Relaxed structures from a DFT study of a vacancy of O at the 180° domain wall on (100) in polar orthorhombic (Pca21) ZrO2

They can include metastable forms and reference structures, such as a clean host or a free molecule. Learned potentials proposed many of the starting structures, and made any amorphous part.

The defect with the wall at one place (O127Zr64, charge +2), relaxed in r2SCAN+rVV10:
191
Lattice="5.0826 5.0604 0 -5.0826 5.0604 0 0.0006 -0.3005 42.2086" pbc="T T T"
O -1.339 3.917 0.133
O 3.743 3.917 0.133
O -3.9 6.199 0.434
O 1.183 6.199 0.434
Zr -0.205 2.501 1.169
Zr -0.205 7.561 1.169
Zr -2.71 4.883 1.451
Zr 2.373 4.883 1.451
O -1.059 5.974 2.126
O 4.024 5.974 2.126
O 1.108 3.519 2.471
O 1.108 8.58 2.471
O -1.438 3.542 2.769
O -1.438 8.603 2.769
O -3.524 5.938 3.183
O 1.559 5.939 3.183
Zr -0.168 4.886 3.8
Zr 4.915 4.886 3.8
Zr 2.398 2.493 4.104
Zr 2.398 7.554 4.104
O -0.902 1.491 4.719
O -0.903 6.551 4.719
O 1.148 3.873 5.141
O 1.148 8.933 5.141
O -1.393 3.879 5.406
O 3.69 3.879 5.407
O -3.412 6.553 5.884
O 1.671 6.553 5.884
Zr -0.117 2.527 6.44
Zr -0.117 7.587 6.44
Zr -2.643 4.892 6.756
Zr 2.44 4.892 6.757
O -0.832 0.841 7.348
O -0.832 5.901 7.347
O 1.187 3.529 7.815
O 1.187 8.59 7.814
O -1.351 3.522 8.05
O -1.351 8.583 8.051
O -3.348 5.904 8.558
O 1.735 5.903 8.558
Zr -0.077 4.894 9.08
Zr -0.077 9.955 9.08
Zr 2.473 2.528 9.404
Zr 2.474 7.588 9.402
O -0.781 1.527 9.995
O -0.781 6.588 9.994
O -3.861 3.898 10.473
O 1.222 3.899 10.476
O -1.317 3.909 10.695
O 3.766 3.909 10.698
O -3.305 6.593 11.219
O 1.779 6.593 11.221
Zr -0.041 2.541 11.721
Zr -0.04 7.6 11.72
Zr -2.574 4.902 12.046
Zr 2.509 4.903 12.047
O -0.745 0.849 12.649
O -0.743 5.907 12.646
O 1.254 3.542 13.134
O 1.255 8.603 13.127
O -1.283 3.523 13.343
O -1.281 8.59 13.348
O -3.266 5.913 13.876
O 1.816 5.907 13.882
Zr -0.01 4.908 14.363
Zr -0.005 9.965 14.361
Zr -2.542 2.542 14.691
Zr 2.538 2.554 14.688
O -0.71 1.532 15.317
O -0.713 6.603 15.305
O -3.794 3.904 15.768
O 1.287 3.916 15.793
O -1.248 3.929 15.976
O 3.829 3.936 16.01
O -3.245 6.614 16.523
O 1.86 6.604 16.564
Zr 0.029 2.552 16.993
Zr 0.025 7.611 17.011
Zr -2.51 4.93 17.308
Zr 2.583 4.904 17.365
O -0.71 0.896 18.038
O -0.696 5.947 17.979
O 1.325 8.634 18.394
O 1.336 3.54 18.451
O -1.193 3.558 18.575
O -1.194 8.596 18.652
O -3.209 5.879 19.189
O 1.848 5.924 19.286
Zr -5.019 4.876 19.698
Zr 0.049 4.922 19.682
Zr -2.402 2.596 19.854
Zr 2.606 2.535 19.985
O -0.858 1.439 20.72
O -0.653 6.537 20.707
O -3.716 3.637 21.083
O 1.356 3.914 21.099
O -1.192 3.907 21.223
O 3.921 3.87 21.252
O -3.313 6.557 21.715
Zr 0.014 2.535 22.35
Zr 0 7.543 22.466
Zr 2.691 4.776 22.626
Zr -2.54 4.892 22.593
O 1.749 6.493 23.084
O -0.727 0.827 23.291
O -0.84 5.913 23.374
O -3.89 3.747 23.701
O -1.302 3.468 23.806
O 1.261 3.751 23.771
O -1.301 8.536 23.91
O -3.357 6.036 24.26
Zr 0.054 -0.046 25.091
Zr -0.164 4.857 25.085
Zr 2.416 7.525 25.06
Zr 2.454 2.521 25.257
O -1.054 1.494 25.824
O 1.44 5.941 25.991
O -1.074 6.471 26.053
O 1.092 8.562 26.304
O 1.028 3.54 26.355
O -1.483 3.879 26.404
O 3.639 3.956 26.527
O 1.172 1.032 26.708
Zr -0.155 2.361 27.695
Zr -2.71 4.828 27.726
Zr 2.231 4.913 27.684
Zr -0.278 7.615 27.748
O 3.193 6.54 28.321
O -1.862 6.506 28.465
O -3.963 3.74 28.913
O 1.132 3.702 28.897
O -1.375 3.761 29.101
O 3.684 3.79 29.1
O 0.76 6.251 29.108
O 0.684 1.287 29.373
Zr -2.628 2.423 30.155
Zr 2.422 2.417 30.189
Zr -0.077 4.782 30.448
Zr 5.003 4.789 30.488
O 3.2 5.8 30.947
O -1.855 5.802 30.985
O 1.163 3.438 31.505
O 1.18 8.473 31.487
O -1.352 3.428 31.705
O -1.365 8.502 31.73
O 0.707 0.79 32.128
O 0.71 5.883 32.058
Zr -2.585 4.801 32.796
Zr 2.478 4.814 32.796
Zr -0.045 2.442 33.124
Zr -0.048 7.505 33.121
O -1.835 6.474 33.629
O 3.243 6.482 33.615
O -3.863 3.821 34.125
O 1.219 3.827 34.125
O -1.313 3.797 34.365
O 3.768 3.798 34.37
O 0.723 1.426 34.808
O 0.732 6.471 34.785
Zr -2.564 2.443 35.445
Zr 2.521 2.444 35.448
Zr -0.009 4.81 35.764
Zr 5.074 4.812 35.76
O -1.785 5.848 36.292
O 3.294 5.846 36.288
O 1.264 3.452 36.77
O 1.263 8.51 36.767
O -1.275 3.469 37.036
O -1.275 8.53 37.038
O 0.786 0.79 37.44
O 0.787 5.855 37.433
Zr -2.524 4.842 38.101
Zr 2.558 4.842 38.101
Zr 0.042 2.446 38.401
Zr 0.041 7.507 38.402
O -1.681 1.397 38.984
O -1.681 6.457 38.985
O -3.774 3.794 39.408
O 1.309 3.794 39.408
O -1.235 3.812 39.707
O 3.847 3.813 39.707
O 0.943 1.352 40.031
O 0.943 6.412 40.028
Zr -2.503 2.453 40.753
Zr 2.58 2.453 40.754
Zr -5.002 4.837 41.032
Zr 0.081 4.837 41.032
O -1.296 1.146 41.724
O -1.295 6.206 41.724
O 1.213 3.419 42.045
O 1.213 8.479 42.045
